Relaxed crystal structures

Ni2TaTe2S (P21/m), relaxed in r2SCAN+rVV10:
{"group": "P2_1/m", "cell": {"a": 7.23, "b": 3.692, "c": 10.017, "beta": 108.44}, "sites": [["Ni", "2e", 0.0482, 0.25, 0.4344], ["Ni", "2e", 0.5849, 0.25, 0.0842], ["Ta", "2e", 0.2124, 0.25, 0.7108], ["Te", "2e", 0.7067, 0.25, 0.486], ["Te", "2e", 0.9682, 0.25, 0.1659], ["S", "2e", 0.5405, 0.25, 0.8509]]}

LiCu2TaTe4 (P-42m), relaxed in r2SCAN+rVV10:
{"group": "P-42m", "cell": {"a": 5.9, "c": 6.179}, "sites": [["Ta", "1a", 0, 0, 0], ["Cu", "2e", 0.5, 0, 0], ["Li", "1d", 0.5, 0.5, 0], ["Te", "4n", 0.2451, 0.2451, 0.2652]]}

Li2CuTaTe4 (P222), relaxed in r2SCAN+rVV10:
{"group": "P222", "cell": {"a": 5.956, "b": 6.346, "c": 6.115}, "sites": [["Ta", "1a", 0, 0, 0], ["Cu", "1b", 0.5, 0, 0], ["Li", "1c", 0, 0.5, 0], ["Li", "1e", 0.5, 0.5, 0], ["Te", "4u", 0.2487, 0.2302, 0.2611]]}

Na2CuTaTe4 (I222), relaxed in r2SCAN+rVV10:
{"group": "I222", "cell": {"a": 6.354, "b": 7.33, "c": 10.404}, "sites": [["Ta", "2a", 0, 0, 0], ["Cu", "2b", 0.5, 0, 0], ["Na", "2d", 0, 0.5, 0], ["Na", "2c", 0, 0, 0.5], ["Te", "8k", 0.2496, 0.1956, 0.1469]]}

LiAg2TaTe4 (P-42m), relaxed in r2SCAN+rVV10:
{"group": "P-42m", "cell": {"a": 6.219, "c": 6.169}, "sites": [["Ta", "1a", 0, 0, 0], ["Ag", "2e", 0.5, 0, 0], ["Li", "1d", 0.5, 0.5, 0], ["Te", "4n", 0.2327, 0.2327, 0.2738]]}

Li2AuTaTe4 (I222), relaxed in r2SCAN+rVV10:
{"group": "I222", "cell": {"a": 6.098, "b": 6.365, "c": 11.934}, "sites": [["Ta", "2a", 0, 0, 0], ["Au", "2b", 0.5, 0, 0], ["Li", "2d", 0, 0.5, 0], ["Li", "2c", 0, 0, 0.5], ["Te", "8k", 0.2315, 0.2374, 0.1377]]}

NaAg2TaTe4 (I-42m), relaxed in r2SCAN+rVV10:
{"group": "I-42m", "cell": {"a": 6.435, "c": 11.691}, "sites": [["Ta", "2a", 0, 0, 0], ["Ag", "4c", 0, 0.5, 0], ["Na", "2b", 0, 0, 0.5], ["Te", "8i", 0.2233, 0.2233, 0.1436]]}

LiCu2TaTe4 (I-42m), relaxed in r2SCAN+rVV10:
{"group": "I-42m", "cell": {"a": 5.905, "c": 12.226}, "sites": [["Ta", "2a", 0, 0, 0], ["Cu", "4c", 0, 0.5, 0], ["Li", "2b", 0, 0, 0.5], ["Te", "8i", 0.2451, 0.2451, 0.1339]]}

LiAg2TaTe4 (I222), relaxed in r2SCAN+rVV10:
{"group": "I222", "cell": {"a": 6.197, "b": 6.315, "c": 11.867}, "sites": [["Ta", "2a", 0, 0, 0], ["Ag", "2b", 0.5, 0, 0], ["Li", "2d", 0, 0.5, 0], ["Ag", "2c", 0, 0, 0.5], ["Te", "8k", 0.2263, 0.2376, 0.1397]]}

Li2AgTaTe4 (I222), relaxed in r2SCAN+rVV10:
{"group": "I222", "cell": {"a": 6.258, "b": 6.42, "c": 11.792}, "sites": [["Ta", "2a", 0, 0, 0], ["Ag", "2b", 0.5, 0, 0], ["Li", "2d", 0, 0.5, 0], ["Li", "2c", 0, 0, 0.5], ["Te", "8k", 0.228, 0.2366, 0.1367]]}
